Relaxed structures: P-4m2 InGaSb2(100) [zincblende (110)] on Pnma LaScO3(100)

3 cells of InGaSb2(100) on 2 of LaScO3(100), with [011] along [010]; the film is strained by +4.6% and +3.0% in the plane and −2.0% along its normal. The learned potential PET-MAD placed the film on the substrate, for up to three pairs of terminations. DFT then relaxed up to 6 Å on each side of the interface, with the rest of the substrate held and the rest of the film rigid, and the same atoms of each slab alone.

The interface (15 Ga, 15 In, 28 La, 84 O, 30 Sb and 28 Sc atoms), relaxed in r2SCAN+rVV10:
200
Lattice="0 8.0829 0 -11.3448 0 0 0 0 53.76" pbc="T T F"
O -7.626 0.116 6.598
O -1.954 0.116 6.598
O -7.626 3.926 6.595
O -1.954 3.926 6.595
O -10.838 2.023 7.228
O -5.166 2.023 7.228
La -8.394 6.065 7.313
La -2.721 6.065 7.313
Sc -5.84 0.099 7.535
Sc -0.168 0.099 7.535
Sc -5.842 3.946 7.533
Sc -0.17 3.946 7.533
La -8.54 2.026 7.625
La -2.867 2.026 7.625
O -6.074 6.064 7.613
O -0.401 6.064 7.613
O -9.709 4.442 8.63
O -4.037 4.442 8.63
O -9.71 7.681 8.631
O -4.037 7.681 8.631
O -6.786 0.4 9.249
O -1.114 0.4 9.249
O -6.789 3.637 9.247
O -1.117 3.637 9.247
O -9.069 2.022 10.147
O -3.396 2.022 10.147
La -11.245 6.063 10.075
La -5.573 6.063 10.075
Sc -8.537 0.011 10.337
Sc -2.865 0.011 10.337
Sc -8.537 4.032 10.338
Sc -2.865 4.032 10.338
O -7.968 6.063 10.469
O -2.295 6.063 10.469
La -5.725 2.022 10.649
La -0.053 2.022 10.649
O -10.188 4.469 11.535
O -4.516 4.469 11.535
O -10.188 7.655 11.535
O -4.516 7.655 11.535
O -7.352 0.427 12.067
O -1.679 0.427 12.067
O -7.352 3.614 12.067
O -1.679 3.614 12.067
La -8.571 6.062 12.993
La -2.898 6.062 12.993
O -10.781 2.021 13.059
O -5.108 2.021 13.059
Sc -5.672 0 13.247
Sc 0 0 13.247
Sc -5.672 4.041 13.247
Sc 0 4.041 13.247
O -6.236 6.062 13.435
O -0.564 6.062 13.435
La -8.446 2.021 13.501
La -2.774 2.021 13.501
O -9.665 4.469 14.428
O -3.993 4.469 14.428
O -9.665 7.655 14.428
O -3.993 7.655 14.428
O -6.829 0.427 14.96
O -1.157 0.427 14.96
O -6.829 3.614 14.96
O -1.157 3.614 14.96
La -11.283 6.062 15.887
La -5.61 6.062 15.887
O -9.073 2.021 15.953
O -3.4 2.021 15.953
Sc -8.509 0 16.14
Sc -2.836 0 16.14
Sc -8.509 4.041 16.14
Sc -2.836 4.041 16.14
O -7.944 6.062 16.328
O -2.272 6.062 16.328
La -5.735 2.021 16.394
La -0.062 2.021 16.394
O -10.188 4.469 17.321
O -4.516 4.469 17.321
O -10.188 7.655 17.321
O -4.516 7.655 17.321
O -7.352 0.427 17.853
O -1.679 0.427 17.853
O -7.352 3.614 17.853
O -1.679 3.614 17.853
O -10.781 2.021 18.846
O -5.108 2.021 18.846
La -8.571 6.062 18.78
La -2.898 6.062 18.78
Sc -5.672 0 19.033
Sc 0 0 19.033
Sc -5.672 4.041 19.033
Sc 0 4.041 19.033
O -6.236 6.062 19.221
O -0.564 6.062 19.221
La -8.446 2.021 19.287
La -2.774 2.021 19.287
O -9.665 4.469 20.214
O -3.993 4.469 20.214
O -9.665 7.655 20.214
O -3.993 7.655 20.214
O -6.851 0.408 20.71
O -6.854 3.625 20.718
O -1.146 0.403 20.752
O -1.137 3.657 20.77
La -5.643 6.066 21.646
O -3.321 2.023 21.698
La -11.285 6.056 21.746
O -9.047 2.022 21.833
Sc -8.51 4.041 21.897
Sc -8.504 8.072 21.902
Sc -2.826 8.072 21.916
Sc -2.822 4.056 21.955
La -5.669 2.006 22.087
O -8.031 6.055 22.135
O -2.271 6.066 22.107
La -0.123 2.029 22.209
O -4.573 4.457 22.988
O -4.557 7.653 23.008
O -10.193 7.813 23.069
O -10.154 4.325 23.172
O -7.33 0.379 23.627
O -7.373 3.67 23.64
O -1.711 0.414 23.665
O -1.7 3.638 23.724
O -5.047 2.025 24.352
La -8.52 5.996 24.586
O -0.368 6.065 24.578
La -2.799 6.152 24.602
O -11.015 2.022 24.669
La -8.655 1.992 24.698
Sc -5.621 4.084 24.664
Sc -5.557 8.044 24.732
Sc -11.32 8.027 24.759
Sc -11.318 4.093 24.862
O -6.274 6.065 24.895
La -2.878 1.962 25.171
O -3.963 4.356 25.726
O -3.843 7.936 25.681
O -9.443 7.906 25.79
O -9.438 4.044 26.019
Sb -6.284 2.563 27.415
Ga -1.266 7.909 27.393
Ga -4.308 4.573 27.596
Sb -1.637 5.073 27.579
Sb -9.866 0.406 27.738
Ga -8.914 3.185 27.672
Sb -5.635 6.415 29.389
In -4.994 1.125 29.576
Sb -2.089 1.106 29.628
In -8.468 6.756 29.573
In -1.099 3.772 29.937
Sb -9.644 4.14 29.962
Sb -9.692 0.064 31.756
Sb -5.891 2.683 31.779
Ga -4.953 5.295 31.754
Ga -1.14 7.949 31.806
Ga -8.597 2.585 31.861
Sb -2.223 5.42 31.889
In -4.898 1.22 33.986
Sb -2.027 1.183 33.985
Sb -9.59 3.877 33.985
In -1.117 3.915 33.986
In -8.68 6.609 33.986
Sb -5.809 6.571 33.985
Sb -9.715 0.018 36.163
Ga -8.681 2.581 36.163
Sb -5.934 2.712 36.163
Ga -4.9 5.275 36.163
Sb -2.152 5.406 36.163
Ga -1.118 7.969 36.163
In -4.898 1.22 38.34
Sb -2.027 1.183 38.34
Sb -9.59 3.877 38.34
In -1.117 3.915 38.34
In -8.68 6.609 38.34
Sb -5.809 6.571 38.34
Sb -9.715 0.018 40.517
Ga -8.681 2.581 40.518
Sb -5.934 2.712 40.517
Ga -4.9 5.275 40.518
Sb -2.152 5.406 40.517
Ga -1.118 7.969 40.518
In -4.898 1.22 42.695
Sb -2.027 1.183 42.695
Sb -9.59 3.877 42.695
In -1.117 3.915 42.695
In -8.68 6.609 42.695
Sb -5.809 6.571 42.695
Sb -9.75 0.065 44.868
Ga -8.704 2.607 44.913
Sb -5.969 2.759 44.868
Ga -4.923 5.301 44.913
Sb -2.187 5.454 44.868
Ga -1.141 7.995 44.913
In -4.646 0.863 46.456
In -0.864 3.557 46.456
In -8.427 6.252 46.456
Sb -1.934 1.054 47.193
Sb -9.497 3.748 47.193
Sb -5.716 6.442 47.193

The strained slab of P-4m2 InGaSb2(100) [zincblende (110)] alone (15 Ga, 15 In and 30 Sb atoms), relaxed in r2SCAN+rVV10:
60
Lattice="0 8.0829 0 -11.3448 0 0 0 0 33.6" pbc="T T F"
Sb -5.855 2.62 6.801
Sb -2.074 5.315 6.802
Sb -9.636 8.009 6.802
Ga -8.412 2.214 7.633
Ga -4.631 4.908 7.634
Ga -0.848 7.602 7.634
In -4.91 1.258 9.129
In -1.129 3.953 9.13
In -8.692 6.647 9.13
Sb -2.044 1.227 9.283
Sb -9.608 3.921 9.284
Sb -5.826 6.616 9.284
Sb -9.699 0.003 11.38
Ga -8.673 2.579 11.434
Sb -5.918 2.696 11.38
Ga -4.892 5.273 11.434
Sb -2.136 5.391 11.38
Ga -1.11 7.967 11.434
In -4.897 1.226 13.589
Sb -2.026 1.188 13.589
Sb -9.589 3.882 13.589
In -1.115 3.92 13.589
In -8.678 6.614 13.589
Sb -5.807 6.577 13.589
Sb -9.714 0.023 15.766
Ga -8.68 2.586 15.767
Sb -5.932 2.718 15.766
Ga -4.898 5.281 15.767
Sb -2.151 5.412 15.766
Ga -1.117 7.975 15.767
In -4.897 1.226 17.944
Sb -2.026 1.188 17.944
Sb -9.589 3.882 17.944
In -1.115 3.92 17.944
In -8.678 6.614 17.944
Sb -5.807 6.577 17.944
Sb -9.714 0.023 20.121
Ga -8.68 2.586 20.122
Sb -5.932 2.718 20.121
Ga -4.898 5.281 20.122
Sb -2.151 5.412 20.121
Ga -1.117 7.975 20.122
In -4.897 1.226 22.299
Sb -2.026 1.188 22.299
Sb -9.589 3.882 22.299
In -1.115 3.92 22.299
In -8.678 6.614 22.299
Sb -5.807 6.577 22.299
Sb -9.749 0.071 24.472
Ga -8.703 2.612 24.516
Sb -5.967 2.765 24.472
Ga -4.921 5.307 24.516
Sb -2.186 5.459 24.472
Ga -1.14 8.001 24.516
In -4.644 0.869 26.06
In -0.863 3.563 26.06
In -8.426 6.257 26.06
Sb -1.933 1.06 26.797
Sb -9.496 3.754 26.797
Sb -5.714 6.448 26.797

The interface (15 Ga, 15 In, 28 La, 84 O, 30 Sb and 28 Sc atoms), relaxed in r2SCAN+rVV10:
200
Lattice="0 8.0829 0 -11.3448 0 0 0 0 56" pbc="T T F"
O -7.626 0.116 7.606
O -1.954 0.116 7.606
O -7.626 3.926 7.603
O -1.954 3.926 7.603
O -10.838 2.023 8.236
O -5.166 2.023 8.236
La -8.394 6.065 8.322
La -2.721 6.065 8.322
Sc -5.84 0.099 8.543
Sc -0.168 0.099 8.543
Sc -5.842 3.946 8.542
Sc -0.17 3.946 8.542
La -8.54 2.026 8.634
La -2.867 2.026 8.634
O -6.074 6.064 8.622
O -0.401 6.064 8.622
O -9.709 4.442 9.639
O -4.037 4.442 9.639
O -9.71 7.681 9.64
O -4.037 7.681 9.64
O -6.786 0.4 10.257
O -1.114 0.4 10.257
O -6.789 3.637 10.256
O -1.117 3.637 10.256
La -11.245 6.063 11.083
La -5.573 6.063 11.083
O -9.069 2.022 11.156
O -3.396 2.022 11.156
Sc -8.537 0.011 11.346
Sc -2.865 0.011 11.346
Sc -8.537 4.032 11.347
Sc -2.865 4.032 11.347
O -7.968 6.063 11.477
O -2.295 6.063 11.477
La -5.725 2.022 11.658
La -0.053 2.022 11.658
O -10.188 4.469 12.543
O -4.516 4.469 12.543
O -10.188 7.655 12.543
O -4.516 7.655 12.543
O -7.352 0.427 13.075
O -1.679 0.427 13.075
O -7.352 3.614 13.075
O -1.679 3.614 13.075
La -8.571 6.062 14.002
La -2.898 6.062 14.002
O -10.781 2.021 14.068
O -5.108 2.021 14.068
Sc -5.672 0 14.256
Sc 0 0 14.256
Sc -5.672 4.041 14.256
Sc 0 4.041 14.256
O -6.236 6.062 14.444
O -0.564 6.062 14.444
La -8.446 2.021 14.51
La -2.774 2.021 14.51
O -9.665 4.469 15.436
O -3.993 4.469 15.436
O -9.665 7.655 15.436
O -3.993 7.655 15.436
O -6.829 0.427 15.969
O -1.157 0.427 15.969
O -6.829 3.614 15.969
O -1.157 3.614 15.969
La -11.283 6.062 16.895
La -5.61 6.062 16.895
O -9.073 2.021 16.961
O -3.4 2.021 16.961
Sc -8.509 0 17.149
Sc -2.836 0 17.149
Sc -8.509 4.041 17.149
Sc -2.836 4.041 17.149
O -7.944 6.062 17.337
O -2.272 6.062 17.337
La -5.735 2.021 17.403
La -0.062 2.021 17.403
O -10.188 4.469 18.329
O -4.516 4.469 18.329
O -10.188 7.655 18.329
O -4.516 7.655 18.329
O -7.352 0.427 18.862
O -1.679 0.427 18.862
O -7.352 3.614 18.862
O -1.679 3.614 18.862
La -8.571 6.062 19.788
La -2.898 6.062 19.788
O -10.781 2.021 19.854
O -5.108 2.021 19.854
Sc -5.672 0 20.042
Sc 0 0 20.042
Sc -5.672 4.041 20.042
Sc 0 4.041 20.042
O -6.236 6.062 20.23
O -0.564 6.062 20.23
La -8.446 2.021 20.296
La -2.774 2.021 20.296
O -9.665 4.469 21.222
O -3.993 4.469 21.222
O -9.665 7.655 21.222
O -3.993 7.655 21.222
O -1.177 0.409 21.727
O -1.183 3.623 21.726
O -6.825 0.406 21.755
O -6.823 3.65 21.768
La -11.312 6.064 22.643
O -9.01 2.023 22.727
La -5.62 6.064 22.74
O -3.369 2.019 22.851
Sc -2.839 4.046 22.913
Sc -8.499 8.075 22.93
Sc -2.831 8.069 22.921
Sc -8.498 4.055 22.959
La -0.011 2.012 23.106
O -7.957 6.066 23.119
O -2.341 6.055 23.131
La -5.788 2.034 23.212
O -10.269 4.43 23.981
O -10.238 7.659 24.018
O -4.517 4.363 24.127
O -4.507 7.777 24.104
O -1.69 0.344 24.673
O -7.365 0.428 24.66
O -7.364 3.638 24.718
O -1.718 3.68 24.665
O -10.817 2.015 25.406
O -5.286 2.03 25.643
La -2.855 6.019 25.598
La -8.471 6.135 25.612
O -6.066 6.076 25.643
Sc -11.283 4.093 25.684
Sc -11.235 8.02 25.744
La -2.954 1.997 25.761
Sc -5.613 4.109 25.838
Sc -5.649 8.045 25.777
O -0.596 6.052 25.955
La -8.596 2.003 26.132
O -9.582 4.315 26.674
O -9.526 7.918 26.689
O -3.774 4.116 26.905
O -3.796 7.907 26.91
In -7.113 8.064 28.482
Sb -0.529 2.548 28.6
Sb -7.309 5.137 28.733
In -10.116 4.816 28.781
Sb -4.228 0.373 28.871
In -3.282 3.226 28.86
Sb -0.214 6.826 30.488
Sb -7.999 1.504 30.745
Ga -2.936 6.942 30.734
Ga -10.759 1.344 30.774
Ga -6.916 4.046 31.032
Sb -4.212 4.506 31.071
In -6.913 0.054 32.925
Sb -4.003 0.076 32.916
In -10.746 5.482 32.874
Sb -0.208 2.696 32.951
In -3.04 2.777 32.984
Sb -7.878 5.43 33.053
Ga -10.681 1.421 35.131
Sb -7.934 1.552 35.13
Ga -6.899 4.115 35.131
Sb -4.152 4.246 35.13
Ga -3.118 6.809 35.131
Sb -0.37 6.941 35.13
Sb -4.027 0.023 37.307
In -6.898 0.06 37.308
Sb -0.245 2.717 37.307
In -3.116 2.755 37.308
In -10.68 5.449 37.308
Sb -7.809 5.411 37.307
Ga -10.681 1.421 39.486
Sb -7.934 1.552 39.485
Ga -6.899 4.115 39.486
Sb -4.152 4.246 39.485
Ga -3.118 6.809 39.486
Sb -0.37 6.941 39.485
Sb -4.027 0.023 41.662
In -6.898 0.06 41.663
Sb -0.245 2.717 41.662
In -3.116 2.755 41.663
In -10.68 5.449 41.663
Sb -7.809 5.411 41.662
Ga -10.681 1.421 43.84
Sb -7.934 1.552 43.84
Ga -6.899 4.115 43.84
Sb -4.152 4.246 43.84
Ga -3.118 6.809 43.84
Sb -0.37 6.941 43.84
Sb -4.066 0.077 45.97
Sb -0.284 2.771 45.97
Sb -7.847 5.466 45.97
In -6.934 0.106 46.103
In -3.152 2.801 46.103
In -10.715 5.495 46.103
Ga -10.439 1.069 47.61
Ga -6.657 3.763 47.61
Ga -2.876 6.457 47.61
Sb -7.875 1.466 48.43
Sb -4.093 4.16 48.43
Sb -0.312 6.855 48.43

The strained slab of P-4m2 InGaSb2(100) [zincblende (110)] alone (15 Ga, 15 In and 30 Sb atoms), relaxed in r2SCAN+rVV10:
60
Lattice="0 8.0829 0 -11.3448 0 0 0 0 33.6" pbc="T T F"
Sb -0.19 2.593 6.823
Sb -7.753 5.288 6.823
Sb -3.971 7.982 6.822
In -2.911 2.415 7.534
In -10.475 5.109 7.534
In -6.692 7.803 7.534
Ga -10.752 1.481 9.111
Sb -8.009 1.619 9.109
Ga -6.971 4.175 9.111
Sb -4.227 4.313 9.11
Ga -3.189 6.87 9.111
Sb -0.446 7.008 9.109
Sb -4.072 0.035 11.32
In -6.954 0.092 11.295
Sb -0.291 2.729 11.319
In -3.172 2.787 11.295
Sb -7.854 5.424 11.319
In -10.736 5.481 11.295
Ga -10.729 1.442 13.488
Sb -7.982 1.573 13.487
Ga -6.948 4.136 13.488
Sb -4.2 4.267 13.487
Ga -3.166 6.83 13.488
Sb -0.418 6.962 13.487
Sb -4.075 0.043 15.665
In -6.946 0.081 15.665
Sb -0.293 2.738 15.665
In -3.165 2.776 15.665
Sb -7.857 5.432 15.665
In -10.728 5.47 15.665
Ga -10.729 1.442 17.843
Sb -7.982 1.573 17.842
Ga -6.948 4.136 17.843
Sb -4.2 4.267 17.842
Ga -3.166 6.83 17.843
Sb -0.418 6.962 17.842
Sb -4.075 0.043 20.02
In -6.946 0.081 20.02
Sb -0.293 2.738 20.02
In -3.165 2.776 20.02
Sb -7.857 5.432 20.02
In -10.728 5.47 20.02
Ga -10.729 1.442 22.198
Sb -7.982 1.573 22.197
Ga -6.948 4.136 22.198
Sb -4.2 4.267 22.197
Ga -3.166 6.83 22.198
Sb -0.418 6.962 22.197
Sb -4.114 0.098 24.328
Sb -0.332 2.792 24.328
Sb -7.895 5.487 24.328
In -6.982 0.127 24.46
In -3.2 2.822 24.46
In -10.763 5.516 24.46
Ga -10.487 1.089 25.968
Ga -6.705 3.784 25.968
Ga -2.924 6.478 25.968
Sb -7.923 1.487 26.787
Sb -4.141 4.181 26.787
Sb -0.36 6.876 26.787
